Hf4RhZn (P4/mmm)

This crystal was derived from Hf4RhIn (P4/mmm; itself a constructed crystal) by replacing In by Zn.

How was it computed?
We optimised the atoms and lattice with plane-wave r2SCAN in our DFT code, keeping the symmetry. For comparison we relaxed it with the hybrid HSE06 (our DFT code).

Computing times, on virtual CPUs of a shared AMD EPYC server
Method | k-points | One run
r2SCAN (our DFT code) | 11×11×3 | 42 s on 1 CPU
TPSS (VASP) | 11×11×3 | not given
HSE06 (our DFT code) | 9×9×3 | 43 s on 6 CPUs
PBEsol+DMFT (w2dynamics) | 12×12×4 | not given
One run is the wall time to compute the 6-atom cell from scratch, at fixed geometry with those k-points, plus any analysis of its bands, orbitals and charges, which differs between methods. DMFT's k-points and times are for primitive cells, which can have fewer atoms, and one run covers its bands and all the iterations of its loop.

The plasma energy is the unscreened one, from the bands' slopes on the Fermi surface, which was sampled on a fine grid of its own, and not on the k-mesh. It is not the plasmon's energy, which is shifted by transitions between bands. Among metals that have been measured, Drude fits to optical data mostly come within 10% of such values for simple and noble metals. They are up to about 40% lower for transition metals and their compounds, and lower still for strongly correlated ones. The mean over directions is a root mean square, and can be far from the value in any one direction: here the values in the basal plane and along c differ by a factor of up to 1.5. Spin-orbit coupling can matter with Hf: in tests on metals with 5d elements, it lowered the plasma energy by 5% typically and 17% at most. The resistivity is only the part that phonons cause in a perfect, ordered crystal, by the Boltzmann equation with harmonic phonons and no thermal expansion. In tests, half of 74 compounds measured 1.1 to 2 times r2SCAN's value, or 1.2 to 2.1 times PBEsol's, in part from their defects. A quarter measured more, carbides often several times as much, and a few about a third less than was computed. Spin-orbit coupling is left out, and can matter with Hf: in tests with Ta, W, Re, Ir and Pt, leaving it out put the resistivity 4 to 36% low. The mean over directions is the inverse of the mean conductivity, and is near a polycrystal's value. HSE06 tends to make a metal's bands too wide and its moments too large, so a GGA is often nearer to measurement.

Where are the atoms?
data_Hf4RhZn
_symmetry_space_group_name_H-M 'P4/mmm'
_symmetry_Int_Tables_number 123
_cell_length_a 3.25
_cell_length_b 3.25
_cell_length_c 10.835
_cell_angle_alpha 90
_cell_angle_beta 90
_cell_angle_gamma 90
loop_
_atom_site_label
_atom_site_fract_x
_atom_site_fract_y
_atom_site_fract_z
Rh1 0 0 0
Zn1 0.5 0.5 0.5
Hf1 0 0 0.3373
Hf2 0.5 0.5 0.1512

What does the calculation predict?
Method | Formation energy (eV/atom) | Volume per atom (Å³) | Resistivity from phonons at 300 K (mean over directions), in μΩ cm | Drude plasma energy (mean over directions), in eV
r2SCAN | −0.433 | 19.08 | 25.4 | 4.05
HSE06 | −0.462 | 19.35 | n/a | n/a

It has no band gap in r2SCAN. It has none in HSE06 either. Dynamical mean-field theory (PBEsol+DMFT in w2dynamics; U = 4.5 eV and J = 0.67 eV on Rh d) describes the paramagnet at 600 K. Such results depend on U and J. The paramagnet is a Fermi liquid. It has a mass enhancement of 1.0 and no large unscreened d moment.

What is known of its stability?
At 0 K, r2SCAN finds no imaginary vibration in a supercell of 192 atoms.